Relaxed structures: Pm-3m HoHg(100) on P-4m2 AlInP2(001) [zincblende (100)]

5 cells of HoHg(100) on 4 of AlInP2(001), with [02-1] along [010]; the film is strained by −2.3% and −2.3% in the plane and +3.0% along its normal. The learned potential PET-MAD placed the film on the substrate, for up to three pairs of terminations. DFT then relaxed up to 6 Å on each side of the interface, with the rest of the substrate held and the rest of the film rigid, and the same atoms of each slab alone.

The interface (16 Al, 20 Hg, 20 Ho, 16 In and 32 P atoms), relaxed in r2SCAN+rVV10:
104
Lattice="0 7.9992 0 -7.9992 0 0 0 0 50.4" pbc="T T F"
In -0.004 0.006 7.378
In -4.003 4.006 7.378
P -4.001 1.654 7.679
P -0.002 2.36 7.68
P -0.002 5.654 7.679
P -4.002 6.36 7.68
Al -6.001 2.001 9.04
Al -2.003 1.999 9.038
Al -6.002 5.999 9.038
Al -2.001 6 9.04
P -6.015 0.001 10.358
P -5.98 3.999 10.36
P -2.015 4.001 10.358
P -1.981 7.998 10.36
In -4 0 11.903
In 0 0 11.903
In -4 4 11.903
In 0 4 11.903
P -4 2 13.453
P 0 2 13.453
P -4 5.999 13.453
P 0 5.999 13.453
Al -5.999 2 14.747
Al -2 2 14.747
Al -5.999 5.999 14.747
Al -2 5.999 14.747
P -5.999 0 16.041
P -2 0 16.041
P -5.999 4 16.041
P -2 4 16.041
In -4 0 17.591
In 0 0 17.591
In -4 4 17.591
In 0 4 17.591
P -4 2 19.141
P 0 2 19.141
P -4 5.999 19.141
P 0 5.999 19.141
Al -5.999 2 20.435
Al -2 2 20.435
Al -5.999 5.999 20.435
Al -2 5.999 20.435
P -5.999 0 21.729
P -2 0 21.729
P -5.999 4 21.729
P -2 4 21.729
In -4.014 0.006 23.264
In -7.989 0.067 23.274
In -7.97 3.939 23.284
In -4.031 3.981 23.312
P -7.97 6.009 24.744
P -4.103 6.03 24.828
P -7.878 2 24.931
P -4.08 1.957 24.857
Al -1.995 5.967 25.905
Al -2.014 1.97 25.995
Al -6.11 6.097 26.21
Al -5.906 1.915 26.477
P -2.256 4.038 27.295
P -1.777 7.895 27.256
P -5.722 4.18 27.528
P -6.016 7.796 27.937
In -0.04 3.141 28.142
In -3.455 1.304 28.514
Ho -3.693 6.081 28.544
Ho -0.525 0.442 29.601
Ho -6.915 5.674 29.71
Ho -5.735 2.418 29.857
Ho -2.137 3.584 30.19
Hg -1.705 6.27 31.3
Hg -4.562 4.867 31.4
Hg -3.201 1.029 31.472
Hg -6.19 7.851 31.782
Hg -7.804 2.999 31.908
Ho -0.711 0.588 33.406
Ho -5.333 2.228 33.55
Ho -7.066 5.434 33.47
Ho -3.822 6.943 33.527
Ho -2.264 3.83 33.606
Hg -3.03 1.404 35.346
Hg -7.829 3.004 35.346
Hg -4.63 4.604 35.346
Hg -1.43 6.204 35.346
Hg -6.229 7.804 35.346
Ho -0.63 0.604 37.232
Ho -5.43 2.204 37.232
Ho -2.23 3.804 37.232
Ho -7.029 5.404 37.232
Ho -3.83 7.004 37.232
Hg -3.026 1.41 39.175
Hg -7.826 3.01 39.175
Hg -4.626 4.61 39.175
Hg -1.426 6.21 39.175
Hg -6.226 7.81 39.175
Ho -0.63 0.599 41.088
Ho -5.43 2.199 41.088
Ho -2.23 3.799 41.088
Ho -7.03 5.399 41.088
Ho -3.83 6.999 41.088
Hg -3.032 1.4 42.84
Hg -7.832 2.999 42.84
Hg -4.632 4.599 42.84
Hg -1.432 6.199 42.84
Hg -6.232 7.799 42.84

The strained slab of Pm-3m HoHg(100) alone (20 Hg and 20 Ho atoms), relaxed in r2SCAN+rVV10:
40
Lattice="0 7.9992 0 -7.9992 0 0 0 0 26.88" pbc="T T F"
Ho -0.674 0.615 7.127
Ho -5.469 2.212 7.128
Ho -2.272 3.81 7.129
Ho -7.074 5.413 7.131
Ho -3.869 7.013 7.127
Hg -3.073 1.412 8.822
Hg -7.87 3.012 8.816
Hg -4.672 4.614 8.812
Hg -1.473 6.214 8.816
Hg -6.271 7.814 8.811
Ho -0.671 0.612 10.733
Ho -5.472 2.214 10.733
Ho -2.271 3.813 10.732
Ho -7.071 5.413 10.733
Ho -3.873 7.012 10.733
Hg -3.072 1.413 12.556
Hg -7.871 3.013 12.556
Hg -4.672 4.613 12.556
Hg -1.472 6.213 12.556
Hg -6.272 7.812 12.556
Ho -0.672 0.613 14.441
Ho -5.472 2.213 14.441
Ho -2.272 3.813 14.441
Ho -7.072 5.413 14.441
Ho -3.872 7.013 14.441
Hg -3.068 1.419 16.384
Hg -7.868 3.019 16.384
Hg -4.668 4.619 16.384
Hg -1.468 6.219 16.384
Hg -6.268 7.819 16.384
Ho -0.672 0.608 18.297
Ho -5.472 2.208 18.297
Ho -2.272 3.808 18.297
Ho -7.072 5.408 18.297
Ho -3.872 7.008 18.297
Hg -3.074 1.408 20.049
Hg -7.874 3.008 20.049
Hg -4.674 4.608 20.049
Hg -1.474 6.208 20.049
Hg -6.274 7.808 20.049

The interface (16 Al, 20 Hg, 20 Ho, 16 In and 32 P atoms), relaxed in r2SCAN+rVV10:
104
Lattice="0 7.9992 0 -7.9992 0 0 0 0 50.4" pbc="T T F"
In -0.004 0.006 7.196
In -4.003 4.006 7.196
P -4.001 1.654 7.498
P -0.002 2.36 7.498
P -0.002 5.654 7.498
P -4.002 6.36 7.498
Al -6.001 2.001 8.859
Al -2.003 1.999 8.857
Al -6.002 5.999 8.857
Al -2.001 6 8.859
P -6.015 0.001 10.176
P -5.98 3.999 10.178
P -2.015 4.001 10.176
P -1.981 7.998 10.178
In -4 0 11.721
In 0 0 11.721
In -4 4 11.721
In 0 4 11.721
P -4 2 13.271
P 0 2 13.271
P -4 5.999 13.271
P 0 5.999 13.271
Al -5.999 2 14.566
Al -2 2 14.566
Al -5.999 5.999 14.566
Al -2 5.999 14.566
P -5.999 0 15.86
P -2 0 15.86
P -5.999 4 15.86
P -2 4 15.86
In -4 0 17.41
In 0 0 17.41
In -4 4 17.41
In 0 4 17.41
P -4 2 18.959
P 0 2 18.959
P -4 5.999 18.959
P 0 5.999 18.959
Al -5.999 2 20.253
Al -2 2 20.253
Al -5.999 5.999 20.253
Al -2 5.999 20.253
P -5.999 0 21.548
P -2 0 21.548
P -5.999 4 21.548
P -2 4 21.548
In -7.985 4.022 23.085
In -4.011 4.026 23.122
In -7.998 7.984 23.109
In -3.995 7.996 23.08
P -7.977 2.02 24.608
P -4.021 1.982 24.623
P -7.936 5.984 24.686
P -3.975 6.046 24.686
Al -1.993 2.071 25.864
Al -6.014 1.937 25.956
Al -1.95 5.992 25.967
Al -5.953 6.032 26.051
P -1.767 0.083 27.122
P -5.673 3.933 27.204
P -2.197 4.006 27.267
P -6.229 0.016 27.447
In -3.87 0.273 28.347
In -7.888 3.78 28.332
Hg -0.583 0.77 29.29
Hg -4.887 2.799 29.511
Hg -2.18 3.736 29.982
Hg -6.377 5.189 30.395
Hg -3.586 6.333 30.403
Ho -6.019 0.095 30.466
Ho -2.726 0.972 31.565
Ho -7.657 2.635 31.707
Ho -0.88 5.95 31.757
Ho -4.226 4.032 32.2
Hg -5.242 1.418 33.25
Hg -0.132 0.219 33.561
Hg -3.461 6.722 33.593
Hg -6.648 5.075 33.681
Hg -1.776 3.365 33.797
Ho -2.619 1.008 35.479
Ho -7.418 2.608 35.479
Ho -4.219 4.208 35.479
Ho -1.019 5.808 35.479
Ho -5.819 7.408 35.479
Hg -0.219 0.208 37.364
Hg -5.019 1.808 37.364
Hg -1.819 3.408 37.364
Hg -6.618 5.008 37.364
Hg -3.419 6.608 37.364
Ho -2.618 1.004 39.27
Ho -7.418 2.604 39.27
Ho -4.218 4.204 39.27
Ho -1.018 5.804 39.27
Ho -5.818 7.404 39.27
Hg -0.22 0.209 41.282
Hg -5.019 1.809 41.282
Hg -1.82 3.409 41.282
Hg -6.619 5.008 41.282
Hg -3.42 6.608 41.282
Ho -2.618 1.002 43.092
Ho -7.418 2.602 43.092
Ho -4.218 4.202 43.092
Ho -1.018 5.801 43.092
Ho -5.818 7.401 43.092

The strained slab of Pm-3m HoHg(100) alone (20 Hg and 20 Ho atoms), relaxed in r2SCAN+rVV10:
40
Lattice="0 7.9992 0 -7.9992 0 0 0 0 26.88" pbc="T T F"
Hg -0.13 0.333 6.825
Hg -4.923 1.932 6.821
Hg -1.721 3.537 6.824
Hg -6.534 5.133 6.821
Hg -3.317 6.74 6.823
Ho -2.523 1.139 8.584
Ho -7.32 2.733 8.579
Ho -4.124 4.336 8.572
Ho -0.924 5.935 8.586
Ho -5.722 7.532 8.575
Hg -0.118 0.343 10.504
Hg -4.923 1.942 10.502
Hg -1.722 3.542 10.505
Hg -6.518 5.141 10.504
Hg -3.323 6.74 10.501
Ho -2.521 1.139 12.445
Ho -7.321 2.739 12.445
Ho -4.121 4.339 12.445
Ho -0.922 5.938 12.445
Ho -5.721 7.538 12.445
Hg -0.122 0.339 14.331
Hg -4.921 1.939 14.331
Hg -1.722 3.539 14.331
Hg -6.521 5.138 14.331
Hg -3.321 6.738 14.331
Ho -2.521 1.135 16.236
Ho -7.32 2.735 16.236
Ho -4.121 4.335 16.236
Ho -0.921 5.934 16.236
Ho -5.72 7.534 16.236
Hg -0.123 0.339 18.249
Hg -4.922 1.939 18.249
Hg -1.722 3.539 18.249
Hg -6.522 5.139 18.249
Hg -3.322 6.739 18.249
Ho -2.521 1.132 20.059
Ho -7.32 2.732 20.059
Ho -4.121 4.332 20.059
Ho -0.921 5.932 20.059
Ho -5.721 7.532 20.059
